Relaxed point defects in Y2MoO6 (C2/c)

Each is one defect in a periodic cell, named by the atoms that it adds and removes. Nearby atoms may have rearranged, and its site needn't be the most stable one. Unless it was free, the lattice is the bulk crystal's, which may come from another functional.

One O vacancy (Mo8O47Y16), loosely relaxed in r2SCAN:
71
Lattice="6.4956 5.5154 5.0863 -6.4956 5.5154 -5.0863 -3.3945 0 10.1542" pbc="T T T"
Y -4.401 4.246 -3.157
O -5.975 5.36 -2.14
O -3.232 6.112 -1.853
O -3.367 3.273 -1.214
O -1.476 7.958 -0.707
Y -5.221 6.817 -0.593
O -1.078 2.617 -0.431
O -1.33 5.169 0.088
Mo -2.633 3.965 0.307
O -6.826 5.719 0.394
O -4.08 4.969 0.692
Y -0.423 1.207 1.244
Y -0.432 7.051 1.219
O -4.171 7.752 1.347
O -2.381 3.097 1.867
Y -6.083 4.233 1.922
O -1.877 8.441 2.095
Mo 1.819 3.841 2.249
O -2.093 5.867 2.618
Mo -3.45 7.038 2.849
O 0.211 2.719 2.912
O -7.674 5.308 2.932
O -4.898 6.059 3.236
O 0.661 7.912 3.17
Y -1.313 4.005 3.84
Y -1.278 9.862 3.797
O -5.028 3.264 3.861
O 2.46 3.256 3.876
O 2.377 6.103 4.389
O -3.192 7.935 4.382
Y -6.958 6.814 4.461
O -2.739 2.588 4.657
O 5.121 5.334 4.693
Mo 0.938 7.087 4.761
O -0.336 5.848 4.94
O -3.031 5.157 5.154
Mo -4.348 3.964 5.396
O -8.535 5.711 5.464
O -0.644 8.427 5.48
O -0.17 3.08 5.747
Y 3.531 4.238 5.691
O -5.794 4.947 5.775
Y -2.131 1.174 6.349
Y -2.113 7.014 6.343
O -5.793 7.71 6.333
O 1.623 7.764 6.316
O -4.066 3.083 6.938
O 1.545 4.938 6.933
O 4.284 5.74 7.231
O -3.561 8.434 7.177
Mo 0.092 3.954 7.309
O -1.197 5.169 7.541
O -3.861 5.846 7.694
Mo -5.156 7.055 7.898
O -1.506 2.6 8.012
Y 2.677 6.789 8.235
O -1.025 7.924 8.292
O 0.776 3.264 8.844
Y -2.953 4.006 8.917
Y -2.985 9.846 8.885
O 0.685 6.073 9.483
O 3.416 5.295 9.763
Mo -0.762 7.065 9.858
O -2.076 5.879 10.124
O -2.348 8.446 10.57
O -1.882 3.046 10.774
Y 1.811 4.245 10.785
O -0.059 7.794 11.367
O -0.201 4.983 12.063
O 2.568 5.718 12.303
Y 0.958 6.788 13.293

One O vacancy (Mo12O71Y24), relaxed in HSE06:
107
Lattice="0 -11.0337 0 9.8883 5.5169 -5.0735 4.7787 -5.5169 10.1381" pbc="T T T"
Y 9.507 -4.348 -3.86
Y 9.411 1.467 -3.802
O 7.742 -2.416 -3.226
O 7.992 2.918 -2.953
O 7.687 -5.293 -2.913
O 10.092 -0.292 -2.61
O 7.603 0.347 -2.44
O 10.41 -5.697 -2.162
Mo 6.344 1.537 -2.209
O 10.657 -2.668 -1.979
Y 6.04 -4.306 -1.847
O 4.916 0.543 -1.841
O 10.555 2.442 -1.811
O 4.205 -7.854 -1.374
Y 8.634 -6.72 -1.28
O 4.875 -2.309 -1.209
Y 8.687 -1.473 -1.244
O 6.665 -8.637 -0.665
Y 2.911 -9.775 -0.626
O 4.178 -5.087 -0.578
Y 11.198 -4.36 -0.581
O 6.877 -5.772 -0.364
O 7.185 -2.95 -0.444
Mo 10.801 1.528 -0.297
Mo 2.657 -4.03 -0.238
O 9.5 0.353 -0.026
O 6.868 -0.397 0.083
O 1.442 -5.468 0.231
Mo 5.591 -1.608 0.301
O 1.373 -10.936 0.385
O 9.222 -8.135 0.439
O 9.583 -5.336 0.392
O 1.021 -2.703 0.433
O 1.342 -8.113 0.515
Y 5.246 -6.822 0.582
O 12.312 -6.128 0.66
O 9.697 -2.443 0.719
O 4.131 -0.686 0.706
O 4.086 -8.88 1.197
O 11.503 -8.819 1.213
O 12.289 -3.26 1.188
Y 7.752 -9.549 1.27
Y 7.771 -4.357 1.269
O 3.317 -3.384 1.321
O 5.874 -2.47 1.842
Mo 1.613 -6.849 1.861
Y 10.295 -6.834 1.925
Y 2.101 -1.362 1.907
O 11.415 -0.618 1.873
O 6.291 -8.142 2.135
O 3.271 -6.437 2.243
O 5.972 -5.339 2.151
Mo 9.952 -1.567 2.257
O 8.665 -0.373 2.485
O 6.004 -10.682 2.65
Mo 4.71 -9.472 2.776
Mo 12.921 -3.95 2.769
O 8.716 -5.744 2.926
O 8.388 -2.939 2.97
O 11.451 -4.88 3.12
O 3.233 -10.4 3.171
Y 12.533 -9.778 3.156
O 8.843 -8.635 3.237
Y 4.406 -4.261 3.177
O 11.351 -7.767 3.825
Y 6.921 -6.708 3.797
O 3.202 -2.253 3.842
O 10.641 -2.243 3.777
Y 6.925 -1.513 3.806
O 4.777 -8.516 4.288
O 13.161 -3.086 4.307
O 10.566 -10.459 4.395
O 2.341 -4.993 4.409
Y 9.461 -4.254 4.448
O 13.576 -8.47 4.6
O 5.149 -5.72 4.713
O 5.461 -2.925 4.657
O 13.327 -0.213 4.705
Mo 9.121 -9.494 4.78
O 7.837 -10.689 5.028
O 5.157 -11.392 5.148
O 13.305 -5.88 5.068
Mo 3.888 -12.606 5.363
Mo 12.085 -7.113 5.361
O 7.512 -8.139 5.489
O 7.887 -5.33 5.47
O 8.015 -2.414 5.744
Y 11.716 -1.27 5.723
Y 3.573 -6.745 5.752
O 10.626 -6.178 5.763
O 9.826 -8.797 6.29
Y 6.09 -4.372 6.34
Y 6.099 -9.563 6.376
O 10.506 -3.304 6.373
O 4.126 -13.476 6.898
O 9.72 -11.634 6.93
Y 8.598 -6.834 6.996
O 4.625 -8.119 7.16
O 4.265 -5.327 7.234
Mo 8.273 -12.61 7.3
O 6.964 -11.439 7.568
O 4.32 -10.666 7.677
O 6.691 -13.991 7.977
O 6.985 -5.786 7.989
O 7.142 -8.776 8.289
Y 5.228 -12.588 8.846
Y 5.214 -6.765 8.9

Ni in place of one Y atom (Mo8NiO48Y15, charge -1, atomic moments summing to 1.9 μB), loosely relaxed in r2SCAN:
72
Lattice="6.4956 5.5154 5.0863 -6.4956 5.5154 -5.0863 -3.3945 0 10.1542" pbc="T T T"
Y -4.403 4.199 -3.148
O -5.975 5.305 -2.144
O -3.233 6.092 -1.84
O -3.293 3.269 -1.257
Y -5.226 6.793 -0.618
O -1.497 7.935 -0.629
O -1.027 2.56 -0.432
O -1.36 5.126 0.057
Mo -2.635 3.962 0.305
O -6.826 5.722 0.393
O -4.113 4.924 0.676
Ni -0.507 7.525 1.126
Y -0.423 1.181 1.271
O -4.158 7.751 1.296
O -2.339 3.061 1.859
Y -6.078 4.231 1.918
O -1.861 8.425 2.109
Mo 1.797 3.967 2.228
O 0.532 5.137 2.486
O -2.264 5.793 2.613
Mo -3.474 7.034 2.833
O -7.671 5.317 2.934
O 0.193 2.578 2.97
O -4.967 6.106 3.233
O 0.674 7.992 3.244
O -5.014 3.277 3.836
O 2.489 3.259 3.774
Y -1.255 4.027 3.776
Y -1.26 9.825 3.81
O 2.393 6.087 4.382
O -3.192 7.933 4.386
Y -6.941 6.81 4.471
O -2.727 2.604 4.647
O 5.126 5.284 4.682
Mo 0.934 7.07 4.743
O -0.381 5.878 4.977
O -3.043 5.168 5.17
Mo -4.332 3.961 5.382
O -8.518 5.705 5.472
O -0.674 8.44 5.526
Y 3.529 4.221 5.688
O -0.177 3.086 5.756
O -5.794 4.921 5.771
Y -2.117 1.192 6.342
Y -2.121 7.016 6.348
O 1.628 7.76 6.29
O -5.861 7.743 6.408
O -4.063 3.073 6.93
O 1.544 4.934 6.926
O 4.275 5.705 7.22
O -3.591 8.43 7.204
Mo 0.085 3.963 7.311
O -1.206 5.167 7.525
O -3.884 5.864 7.708
O -1.505 2.604 8.038
Mo -5.173 7.066 7.957
Y 2.702 6.813 8.222
O -1.046 7.927 8.308
O 0.775 3.277 8.854
Y -2.985 4.01 8.915
Y -2.966 9.849 8.881
O 0.727 6.101 9.463
O 3.44 5.311 9.759
Mo -0.768 7.026 9.858
O -1.99 5.793 10.066
O -2.384 8.43 10.578
O -1.892 3.067 10.827
Y 1.846 4.229 10.772
O -0.095 7.744 11.395
O -0.12 4.927 12.004
O 2.593 5.719 12.296
Y 0.987 6.784 13.305

Ni in place of one Y atom (Mo8NiO48Y15, charge +1, atomic moments summing to 1.9 μB), loosely relaxed in r2SCAN:
72
Lattice="6.4956 5.5154 5.0863 -6.4956 5.5154 -5.0863 -3.3945 0 10.1542" pbc="T T T"
Y -4.296 4.138 -3.073
O -6.104 5.269 -2.276
O -3.27 6.033 -1.882
O -3.502 3.166 -1.166
O -1.453 7.955 -0.692
Y -5.207 6.822 -0.629
O -1.177 2.723 -0.473
O -1.361 5.215 0.106
Mo -2.582 3.915 0.313
O -6.834 5.722 0.34
O -4.095 4.927 0.609
Ni -0.425 0.281 1.273
Y -0.426 7.042 1.268
O -4.178 7.73 1.265
O -2.445 3.168 1.935
Y -6.031 4.27 1.904
O -1.929 8.5 2.082
Mo 1.727 3.906 2.218
O 0.508 5.203 2.425
O -2.168 5.918 2.635
Mo -3.483 7.089 2.841
O 0.322 2.707 2.992
O -7.646 5.349 2.975
O -4.934 6.13 3.241
O 0.597 7.945 3.22
O 2.629 3.169 3.715
O -5.011 3.269 3.834
Y -1.24 4.036 3.784
Y -1.347 9.764 3.898
O 2.425 6.034 4.42
O -3.171 7.994 4.376
Y -6.984 6.882 4.473
O -2.717 2.631 4.664
O 5.256 5.274 4.819
Mo 0.989 7.072 4.762
O -0.31 5.882 5.007
O -3.05 5.197 5.145
Mo -4.342 3.989 5.373
O -0.65 8.449 5.541
Y 3.443 4.137 5.609
O -8.7 5.781 5.562
O -5.853 4.914 5.731
O -0.157 3.109 5.765
Y -2.128 1.211 6.344
Y -2.119 7.02 6.343
O 1.606 7.732 6.336
O -5.855 7.732 6.36
O -4.075 3.106 6.914
O 1.613 4.911 6.964
O 4.457 5.785 7.136
O -3.592 8.447 7.145
Mo 0.1 3.987 7.313
O -1.187 5.198 7.54
O -3.925 5.881 7.678
Mo -5.229 7.067 7.927
O -1.521 2.632 8.015
Y 2.734 6.881 8.217
O -1.073 7.996 8.313
Y -2.903 9.764 8.791
O 0.767 3.267 8.855
Y -3.001 4.037 8.902
O 0.688 6.134 9.452
O 3.396 5.347 9.717
Mo -0.764 7.093 9.85
O -2.075 5.918 10.053
O -2.316 8.499 10.604
O -1.796 3.163 10.746
Y 1.782 4.27 10.787
O -0.07 7.73 11.43
O -0.153 4.915 12.083
O 2.58 5.72 12.353
Y 0.956 6.823 13.323

Ni in place of one Y atom (Mo8NiO48Y15, charge -3), loosely relaxed in r2SCAN:
72
Lattice="6.4956 5.5154 5.0863 -6.4956 5.5154 -5.0863 -3.3945 0 10.1542" pbc="T T T"
Y -4.358 4.24 -3.149
O -5.969 5.303 -2.148
O -3.257 6.103 -1.858
O -3.34 3.227 -1.267
O -1.583 8.07 -0.777
Y -5.232 6.821 -0.609
O -1.056 2.546 -0.438
O -1.403 5.095 -0.008
Mo -2.662 3.94 0.287
O -6.844 5.746 0.391
O -4.143 4.913 0.63
O -4.232 7.725 1.246
Y -0.412 1.192 1.255
Ni 0.781 6.869 1.536
O -2.349 3.089 1.863
Y -6.068 4.262 1.92
Mo 1.794 3.94 2.231
O -2.176 8.5 2.315
O 0.517 5.205 2.438
O -2.336 5.786 2.658
Mo -3.452 7.116 2.84
O -7.7 5.287 2.929
O 0.161 2.596 2.956
O -5.032 6.17 3.174
O 0.674 7.915 3.161
O -4.986 3.322 3.811
O 2.443 3.282 3.805
Y -1.276 4.048 3.773
Y -1.265 9.86 3.811
O 2.429 6.056 4.443
Y -6.905 6.808 4.438
O -3.318 7.818 4.531
O -2.739 2.58 4.64
O 5.147 5.285 4.713
Mo 0.933 7.071 4.765
O -0.4 5.871 4.982
O -3.038 5.122 5.2
Mo -4.344 3.943 5.403
O -8.501 5.713 5.469
O -0.663 8.451 5.491
O -0.218 3.1 5.732
Y 3.521 4.192 5.697
O -5.768 4.971 5.787
O 1.645 7.786 6.308
Y -2.143 1.192 6.354
Y -2.118 7.012 6.353
O -5.882 7.773 6.387
O 1.538 4.946 6.916
O -3.985 3.091 6.958
O 4.292 5.747 7.223
O -3.567 8.444 7.19
Mo 0.083 3.96 7.295
O -1.22 5.148 7.533
O -3.854 5.896 7.726
Mo -5.183 7.09 7.939
O -1.493 2.585 8.034
Y 2.681 6.806 8.219
O -1.021 7.907 8.285
O 0.763 3.315 8.86
Y -2.99 4.016 8.917
Y -2.981 9.803 8.905
O 0.733 6.12 9.469
O 3.431 5.299 9.764
Mo -0.758 7.081 9.895
O -2.052 5.821 10.054
O -2.248 8.432 10.574
O -1.907 3.082 10.795
Y 1.827 4.224 10.783
O 0.115 7.859 11.34
O -0.085 4.953 11.997
O 2.591 5.715 12.321
Y 0.943 6.741 13.311

Ni in place of one Y atom (Mo8NiO48Y15, charge -2, atomic moments summing to 1 μB), loosely relaxed in r2SCAN:
72
Lattice="6.4956 5.5154 5.0863 -6.4956 5.5154 -5.0863 -3.3945 0 10.1542" pbc="T T T"
Y -4.36 4.25 -3.155
O -5.968 5.309 -2.148
O -3.256 6.108 -1.851
O -3.319 3.245 -1.266
O -1.585 8.07 -0.77
Y -5.231 6.809 -0.598
O -1.028 2.566 -0.436
O -1.393 5.115 0.015
Mo -2.655 3.956 0.293
O -6.841 5.735 0.397
O -4.14 4.907 0.639
O -4.206 7.717 1.239
Y -0.417 1.193 1.261
Ni 0.672 6.885 1.477
O -2.356 3.071 1.856
Y -6.065 4.264 1.935
Mo 1.784 3.966 2.233
O -2.143 8.473 2.311
O 0.5 5.184 2.449
O -2.308 5.774 2.657
Mo -3.432 7.101 2.833
O -7.698 5.296 2.932
O 0.18 2.606 2.953
O -5.01 6.153 3.167
O 0.678 7.932 3.187
O -4.996 3.294 3.83
O 2.421 3.297 3.791
Y -1.301 4.019 3.777
Y -1.256 9.858 3.816
O 2.382 6.095 4.398
Y -6.891 6.803 4.436
O -3.313 7.817 4.525
O -2.74 2.563 4.642
O 5.129 5.307 4.704
Mo 0.918 7.076 4.766
O -0.375 5.859 4.989
O -3.027 5.104 5.203
Mo -4.346 3.941 5.406
O -8.501 5.726 5.469
O -0.643 8.433 5.482
O -0.216 3.096 5.744
Y 3.541 4.168 5.71
O -5.759 4.978 5.785
O 1.621 7.759 6.311
Y -2.137 1.186 6.359
Y -2.132 7.012 6.35
O -5.892 7.794 6.405
O 1.548 4.926 6.914
O -4 3.082 6.962
O 4.293 5.721 7.22
O -3.559 8.446 7.189
Mo 0.084 3.96 7.3
O -1.202 5.163 7.537
O -3.855 5.896 7.723
Mo -5.185 7.09 7.943
O -1.492 2.598 8.042
Y 2.687 6.788 8.221
O -1.009 7.929 8.281
O 0.773 3.3 8.852
Y -2.984 4.037 8.905
Y -2.989 9.814 8.902
O 0.719 6.091 9.474
O 3.435 5.291 9.759
Mo -0.749 7.088 9.873
O -2.06 5.846 10.05
O -2.273 8.456 10.564
O -1.895 3.09 10.827
Y 1.849 4.207 10.768
O 0.095 7.852 11.329
O -0.147 4.953 12.011
O 2.572 5.714 12.301
Y 0.987 6.788 13.316

Ni in place of one Y atom (Mo8NiO48Y15, atomic moments summing to 1 μB), loosely relaxed in r2SCAN:
72
Lattice="6.4956 5.5154 5.0863 -6.4956 5.5154 -5.0863 -3.3945 0 10.1542" pbc="T T T"
Y -4.34 4.168 -3.12
O -6.087 5.302 -2.272
O -3.259 6.047 -1.883
O -3.484 3.183 -1.18
O -1.459 7.951 -0.682
Y -5.213 6.813 -0.648
O -1.168 2.725 -0.474
O -1.357 5.213 0.095
Mo -2.587 3.92 0.303
O -6.83 5.73 0.342
O -4.092 4.938 0.606
Ni -0.427 0.311 1.268
Y -0.425 7.018 1.268
O -4.188 7.742 1.277
O -2.448 3.172 1.921
Y -6.037 4.276 1.891
O -1.92 8.445 2.091
Mo 1.736 3.919 2.233
O 0.507 5.213 2.44
O -2.179 5.89 2.633
Mo -3.484 7.079 2.837
O -7.647 5.341 2.949
O 0.317 2.724 3.006
O -4.937 6.119 3.234
O 0.607 7.951 3.215
O 2.63 3.184 3.719
O -4.999 3.273 3.826
Y -1.247 4.036 3.784
Y -1.339 9.802 3.851
O 2.408 6.047 4.418
O -3.187 7.982 4.376
Y -7.02 6.857 4.501
O -2.71 2.624 4.657
O 5.235 5.303 4.808
Mo 0.972 7.078 4.76
O -0.328 5.884 5.008
O -3.045 5.194 5.15
Mo -4.337 3.984 5.367
O -8.636 5.724 5.525
O -0.657 8.453 5.524
Y 3.488 4.167 5.655
O -5.835 4.916 5.735
O -0.174 3.103 5.776
Y -2.124 1.205 6.344
Y -2.122 7.034 6.345
O 1.604 7.74 6.328
O -5.85 7.74 6.361
O -4.068 3.101 6.912
O 1.591 4.917 6.956
O 4.388 5.723 7.165
O -3.588 8.452 7.164
Mo 0.093 3.984 7.322
O -1.198 5.195 7.54
O -3.917 5.883 7.681
Mo -5.216 7.076 7.928
O -1.533 2.624 8.031
Y 2.774 6.857 8.19
O -1.057 7.983 8.313
Y -2.907 9.802 8.839
O 0.755 3.272 8.863
Y -2.997 4.036 8.904
O 0.692 6.119 9.456
O 3.402 5.34 9.741
Mo -0.762 7.08 9.852
O -2.066 5.891 10.056
O -2.326 8.446 10.598
O -1.796 3.173 10.768
Y 1.791 4.275 10.798
O -0.058 7.742 11.414
O -0.152 4.936 12.084
O 2.583 5.728 12.347
Y 0.966 6.813 13.337

One interstitial H atom (HMo8O48Y16, charge +1), loosely relaxed in r2SCAN:
73
Lattice="6.4956 5.5154 5.0863 -6.4956 5.5154 -5.0863 -3.3945 0 10.1542" pbc="T T T"
Y -4.36 4.207 -3.185
O -5.935 5.261 -2.166
O -3.216 6.065 -1.899
O -3.339 3.234 -1.223
O -1.603 7.973 -0.714
Y -5.14 6.681 -0.592
O -1.038 2.613 -0.411
O -1.336 5.18 0.052
Mo -2.622 3.96 0.295
O -6.8 5.726 0.375
O -4.083 4.959 0.662
Y -0.387 1.128 1.183
Y -0.441 7.011 1.255
O -4.168 7.8 1.277
O -2.383 3.15 1.868
Y -6.056 4.234 1.904
O -1.884 8.457 2.086
Mo 1.894 4.11 2.157
O 0.426 5.071 2.483
O -2.186 5.913 2.601
Mo -3.48 7.122 2.827
O -7.631 5.317 2.913
O -0.245 2.284 3.237
O -4.913 6.12 3.206
O 0.663 7.9 3.193
H -0.98 1.717 3.563
O 2.253 3.237 3.654
O -5.015 3.286 3.838
Y -1.25 9.824 3.801
Y -1.344 4.145 3.875
O 2.393 6.033 4.328
Y -6.893 6.788 4.44
O -3.183 7.99 4.384
O -2.744 2.622 4.662
O 5.152 5.314 4.666
Mo 0.973 7.06 4.755
O -0.34 5.881 5.036
O -3.03 5.184 5.153
Mo -4.327 3.963 5.381
O -8.484 5.689 5.437
O -0.624 8.436 5.499
Y 3.539 4.268 5.695
O -0.227 3.14 5.829
O -5.756 4.973 5.753
O 1.685 7.77 6.26
Y -2.078 1.22 6.365
Y -2.095 7.025 6.352
O -5.906 7.836 6.401
O -4.059 3.098 6.947
O 1.559 4.979 6.939
O 4.299 5.743 7.202
O -3.575 8.428 7.179
Mo 0.098 4.013 7.347
O -1.212 5.206 7.599
O -3.858 5.888 7.685
Mo -5.176 7.082 7.889
O -1.514 2.62 8.109
Y 2.69 6.812 8.224
O -1.033 7.929 8.305
O 0.813 3.268 8.847
Y -2.978 4.045 8.881
Y -2.926 9.837 8.855
O 0.718 6.094 9.451
O 3.481 5.353 9.744
Mo -0.748 7.047 9.849
O -2.001 5.79 10.188
O -2.356 8.387 10.554
Y 1.921 4.244 10.742
O -1.973 3.038 10.974
O -0.024 7.793 11.336
O -0.033 5.043 11.975
O 2.638 5.727 12.295
Y 1.048 6.828 13.284

One interstitial H atom (HMo8O48Y16, charge -1), loosely relaxed in r2SCAN:
73
Lattice="6.4956 5.5154 5.0863 -6.4956 5.5154 -5.0863 -3.3945 0 10.1542" pbc="T T T"
Y -4.364 4.234 -3.169
O -5.968 5.308 -2.143
O -3.24 6.095 -1.851
O -3.321 3.268 -1.239
O -1.504 7.956 -0.681
Y -5.243 6.806 -0.618
O -1.051 2.603 -0.362
O -1.352 5.179 0.071
Mo -2.638 3.964 0.307
O -6.833 5.72 0.384
O -4.101 4.942 0.67
Y -0.421 1.181 1.288
Y -0.439 7.015 1.273
O -4.144 7.762 1.278
O -2.373 3.11 1.866
Y -6.097 4.21 1.899
O -1.886 8.445 2.12
Mo 1.782 3.967 2.238
O 0.489 5.18 2.47
O -2.189 5.868 2.605
Mo -3.492 7.065 2.83
O -7.674 5.29 2.932
O 0.218 2.611 2.954
O -4.953 6.117 3.189
O 0.664 7.94 3.21
O -4.94 3.359 3.667
O 2.493 3.276 3.768
Y -1.288 4.038 3.815
Y -1.276 9.847 3.818
O 2.397 6.08 4.37
O -3.212 7.907 4.4
Y -6.902 6.752 4.468
O -2.558 2.514 4.598
O 5.134 5.321 4.691
Mo 0.941 7.053 4.758
O -0.357 5.85 5.016
O -3.01 4.984 5.191
H -4.509 2.083 5.368
Mo -4.388 3.757 5.397
O -8.526 5.716 5.467
O -0.677 8.399 5.495
Y 3.537 4.255 5.7
O -5.82 4.861 5.738
O -0.132 3.088 5.775
Y -2.161 6.935 6.302
O 1.649 7.762 6.26
Y -2.126 1.187 6.354
O -5.868 7.749 6.381
O 1.548 4.945 6.943
O -4.055 3.128 7.132
O 4.275 5.728 7.234
O -3.583 8.418 7.179
Mo 0.095 3.959 7.328
O -1.216 5.153 7.556
O -3.873 5.881 7.707
Mo -5.175 7.068 7.923
O -1.464 2.585 8.054
Y 2.685 6.827 8.28
O -1.055 7.933 8.292
O 0.816 3.254 8.85
Y -2.967 4 8.888
Y -2.973 9.832 8.88
O 0.637 6.069 9.433
O 3.414 5.28 9.77
Mo -0.804 7.053 9.84
O -2.099 5.853 10.101
O -2.36 8.424 10.585
O -1.865 3.086 10.842
Y 1.834 4.22 10.784
O -0.063 7.756 11.357
O -0.151 4.94 12.003
O 2.589 5.698 12.314
Y 1.039 6.839 13.307

One interstitial Ag atom (AgMo8O48Y16, charge +1), loosely relaxed in r2SCAN:
73
Lattice="6.4956 5.5154 5.0863 -6.4956 5.5154 -5.0863 -3.3945 0 10.1542" pbc="T T T"
Y -4.374 4.164 -3.196
O -5.975 5.231 -2.199
O -3.21 6.006 -1.932
O -3.37 3.221 -1.227
Y -5.111 6.669 -0.813
O -1.507 7.887 -0.676
O -1.075 2.571 -0.451
O -1.366 5.132 0.061
Mo -2.653 3.921 0.302
O -6.859 5.731 0.302
O -4.104 4.901 0.698
Y -0.452 1.167 1.245
Y -0.382 6.965 1.237
O -3.999 7.68 1.203
Ag -6.142 7.087 1.821
O -2.337 3.062 1.858
Y -6.113 4.128 1.914
O -1.846 8.422 2.111
Mo 1.802 3.913 2.203
O 0.51 5.111 2.463
O -2.058 5.863 2.638
Mo -3.304 7.106 2.835
O -7.66 5.355 2.907
O 0.222 2.546 2.962
O 0.7 7.885 3.158
O -4.762 6.148 3.325
O 2.539 3.189 3.701
O -4.984 3.299 3.793
Y -1.226 4.006 3.805
Y -1.313 9.862 3.8
O 2.391 6.016 4.387
O -3.132 8.031 4.38
O -2.719 2.617 4.633
Y -7.008 6.842 4.565
O 5.125 5.28 4.671
Mo 0.964 7.06 4.734
O -0.354 5.909 5.005
O -2.996 5.174 5.157
Mo -4.314 3.988 5.342
O -8.546 5.688 5.463
O -0.632 8.442 5.467
Y 3.542 4.216 5.664
O -5.788 4.932 5.717
O -0.188 3.426 5.789
Y -2.341 1.199 6.32
Y -2.128 7.045 6.317
O 1.673 7.773 6.257
O -5.899 7.776 6.389
O -4.072 3.056 6.878
O 1.603 5.028 6.984
O 4.281 5.697 7.21
O -3.615 8.414 7.188
Mo 0.083 4.201 7.402
O -1.269 5.325 7.627
O -3.893 5.851 7.653
Mo -5.166 7.062 7.906
O -1.542 2.651 8.014
Y 2.716 6.832 8.195
O -1.031 7.998 8.268
O 0.702 3.386 8.917
Y -3.023 4.011 8.865
Y -2.955 9.842 8.87
O 0.677 6.116 9.406
O 3.385 5.343 9.759
Mo -0.787 7.065 9.813
O -2.078 5.853 10.085
O -2.349 8.409 10.53
O -1.905 3.044 10.799
Y 1.812 4.224 10.767
O -0.079 7.721 11.349
O -0.174 4.929 11.965
O 2.516 5.68 12.312
Y 0.932 6.765 13.316

One interstitial Ag atom (AgMo8O48Y16, charge +3), loosely relaxed in r2SCAN:
73
Lattice="6.4956 5.5154 5.0863 -6.4956 5.5154 -5.0863 -3.3945 0 10.1542" pbc="T T T"
Y -4.199 4.327 -3.19
O -6.016 5.099 -2.126
O -3.302 6.061 -1.907
O -3.361 3.227 -1.284
O -1.574 7.796 -0.654
O -1.052 2.578 -0.561
Y -5.227 6.746 -0.602
O -1.378 5.106 0.036
Mo -2.689 3.927 0.261
O -6.816 5.676 0.379
O 0.713 8.737 0.633
O -4.092 4.938 0.671
Y -0.279 1.676 1.224
Y -0.513 6.927 1.293
O -4.236 7.702 1.272
Ag -0.614 10.08 1.282
O -2.262 3.081 1.816
Y -6.016 4.236 1.961
O -2.034 8.451 2.139
Mo 1.827 4.05 2.223
O 0.484 5.181 2.499
O -2.197 5.891 2.614
O -7.621 5.365 2.906
Mo -3.496 7.092 2.857
O 0.247 2.642 3.054
O -4.897 6.051 3.23
O 0.513 7.849 3.314
O 2.552 3.238 3.673
O -5.026 3.149 3.825
Y -1.267 4.062 3.838
Y -1.304 9.671 4.051
O 2.371 6.003 4.345
Y -6.889 6.836 4.429
O -3.178 7.933 4.446
O -2.712 2.601 4.617
O 5.046 5.023 4.552
Mo 0.936 7.008 4.814
O -3.004 5.127 5.141
O -0.361 5.818 5.116
Mo -4.312 3.923 5.32
O -8.502 5.891 5.508
Y 3.225 4.152 5.604
O -5.764 4.942 5.647
O -0.646 8.365 5.68
O -0.184 3.13 5.789
O 1.762 7.805 6.232
Y -2.093 1.226 6.327
Y -2.163 6.943 6.38
O -5.949 7.842 6.4
O -4.128 3.043 6.869
O 1.557 4.982 6.954
O 4.461 5.778 7.028
O -3.619 8.399 7.199
Mo 0.07 3.989 7.338
O -3.954 5.843 7.621
O -1.184 5.246 7.679
Mo -5.226 7.072 7.9
O -1.492 2.678 8.025
Y 2.785 6.805 8.177
O -1.119 8.014 8.443
Y -2.869 9.835 8.72
O 0.866 3.217 8.776
Y -3.007 4.081 8.813
O 0.782 5.991 9.422
O 3.456 5.319 9.706
Mo -0.666 6.938 9.786
O -2.143 5.988 10.104
Y 1.867 4.203 10.74
O -1.973 3.224 10.823
O -0.227 7.78 11.293
O -0.156 5.047 11.914
O 2.61 5.71 12.283
Y 0.969 6.769 13.248

One interstitial Ag atom (AgMo8O48Y16, charge -1), loosely relaxed in r2SCAN:
73
Lattice="6.4956 5.5154 5.0863 -6.4956 5.5154 -5.0863 -3.3945 0 10.1542" pbc="T T T"
Y -4.37 4.205 -3.165
O -5.965 5.264 -2.169
O -3.235 5.984 -1.898
O -3.429 3.142 -1.17
Y -5.125 6.744 -0.661
O -1.548 7.858 -0.612
O -1.081 2.533 -0.452
O -1.355 5.088 0.045
Mo -2.646 3.88 0.317
O -6.738 5.695 0.348
O -4.067 4.927 0.688
Y -0.397 1.172 1.271
Y -0.454 6.944 1.269
O -4.154 7.701 1.298
O -2.306 3.051 1.895
Y -6.025 4.224 1.896
O -1.893 8.422 2.146
Mo 1.811 3.889 2.206
O 0.512 5.103 2.466
O -2.131 5.868 2.584
O -7.615 5.339 2.901
Mo -3.436 7.081 2.865
O 0.253 2.553 2.968
O 0.647 7.866 3.157
O -4.913 6.122 3.281
Y 4.234 6.653 3.324
O 2.564 3.186 3.737
O -4.887 3.407 3.688
Y -1.208 4.031 3.818
Y -1.273 9.837 3.799
O -3.195 8 4.424
O 2.38 5.968 4.465
Y -6.941 6.829 4.47
O -2.638 2.607 4.648
O 5.13 5.218 4.717
Mo 0.952 7.086 4.754
O -2.914 5.292 5.048
O -0.327 5.866 5.038
Mo -4.344 4.213 5.249
O -8.537 5.709 5.444
O -0.604 8.43 5.476
Y 3.517 4.157 5.708
O -5.905 5.018 5.654
O -0.152 3.091 5.793
Y -1.887 1.201 6.338
Y -2.106 7.037 6.342
O 1.699 7.781 6.284
O -5.919 7.778 6.39
O -4.074 3.475 6.907
O 1.578 4.931 6.981
O 4.31 5.696 7.212
O -3.602 8.462 7.202
Mo 0.085 3.999 7.342
O -1.237 5.189 7.54
O -3.87 5.939 7.653
Mo -5.209 7.085 7.934
O -1.519 2.621 8.027
Y 2.768 6.846 8.136
O -1.053 8.025 8.266
O 0.76 3.283 8.884
Y -3.021 4.034 8.854
Y -2.923 9.866 8.861
O 0.584 6.12 9.397
O 3.446 5.335 9.779
Mo -0.921 7.114 9.83
O -2.185 5.856 10.058
O -2.411 8.433 10.544
O -1.911 3.068 10.785
Y 1.853 4.154 10.758
Ag 1.918 7.135 10.882
O -0.254 7.661 11.498
O -0.11 4.891 12.001
O 2.628 5.748 12.373
